Relaxed point defects in SrLu2O4 (Pnma)

Each is one defect in a periodic cell, named by the atoms that it adds and removes. Nearby atoms may have rearranged, and its site needn't be the most stable one. Unless it was free, the lattice is the bulk crystal's, which may come from another functional.

One O vacancy (Lu24O47Sr12), relaxed in r2SCAN:
83
Lattice="9.9652 0 0 0 9.9925 0 9.9652 9.9925 11.7299" pbc="T T T"
O 1.217 2.501 0.245
O 1.216 5.829 0.244
O 1.217 9.157 0.245
O 4.235 2.501 0.895
O 4.236 5.829 0.887
O 4.235 9.157 0.895
Lu 9.189 2.495 1.289
Lu 5.73 4.165 1.301
Lu 9.18 5.829 1.277
Lu 5.73 7.493 1.301
Lu 9.189 9.163 1.289
Lu 5.722 10.825 1.316
Sr 2.456 4.167 1.755
Sr 2.456 7.491 1.755
Sr 2.448 10.825 1.762
O 7.076 2.496 1.993
O 7.076 5.829 1.984
O 7.076 9.161 1.993
O 9.774 4.168 2.547
O 9.774 7.49 2.547
O 9.805 10.825 2.553
O 4.816 4.177 3.313
O 4.816 7.481 3.313
O 4.793 10.825 3.325
O 12.065 9.133 3.836
O 12.065 12.518 3.836
O 12.058 5.829 3.867
Sr 7.442 4.165 4.096
Sr 7.442 7.493 4.096
Sr 7.458 10.825 4.103
Lu 10.705 4.164 4.549
Lu 10.705 7.494 4.549
Lu 4.199 9.131 4.545
Lu 4.199 12.519 4.545
Lu 4.198 5.829 4.589
Lu 10.758 10.825 4.582
O 9.21 5.829 4.968
O 9.227 9.164 4.975
O 9.227 12.486 4.975
O 6.203 5.829 5.618
O 6.187 9.171 5.617
O 6.187 12.479 5.617
O 13.722 7.487 6.097
O 13.722 14.163 6.097
O 10.715 7.491 6.76
O 10.705 10.825 6.787
O 10.715 14.159 6.76
Lu 15.719 7.499 7.136
Lu 15.719 14.151 7.136
Lu 9.226 9.157 7.175
Lu 15.761 10.825 7.156
Lu 9.226 12.494 7.175
Lu 9.22 15.821 7.171
Sr 12.489 15.821 7.626
Sr 12.467 9.136 7.663
Sr 12.467 12.514 7.663
O 7.866 7.496 7.847
O 7.866 14.155 7.847
O 7.872 10.825 7.856
O 15.128 9.166 8.405
O 15.128 12.484 8.405
O 15.118 15.821 8.399
O 10.138 9.158 9.192
O 10.138 12.493 9.192
O 10.138 15.821 9.187
O 12.853 10.825 9.758
O 12.856 14.156 9.75
O 12.856 17.487 9.75
Sr 17.482 9.158 9.971
Sr 17.482 12.493 9.971
Sr 17.476 15.821 9.956
Lu 14.215 9.162 10.42
Lu 14.215 12.488 10.42
Lu 14.211 15.821 10.413
Lu 10.742 10.825 10.458
Lu 10.742 14.158 10.456
Lu 10.742 17.485 10.456
O 15.706 10.825 10.839
O 15.706 14.156 10.827
O 15.706 17.487 10.827
O 18.71 10.825 11.494
O 18.707 14.155 11.489
O 18.707 17.488 11.489
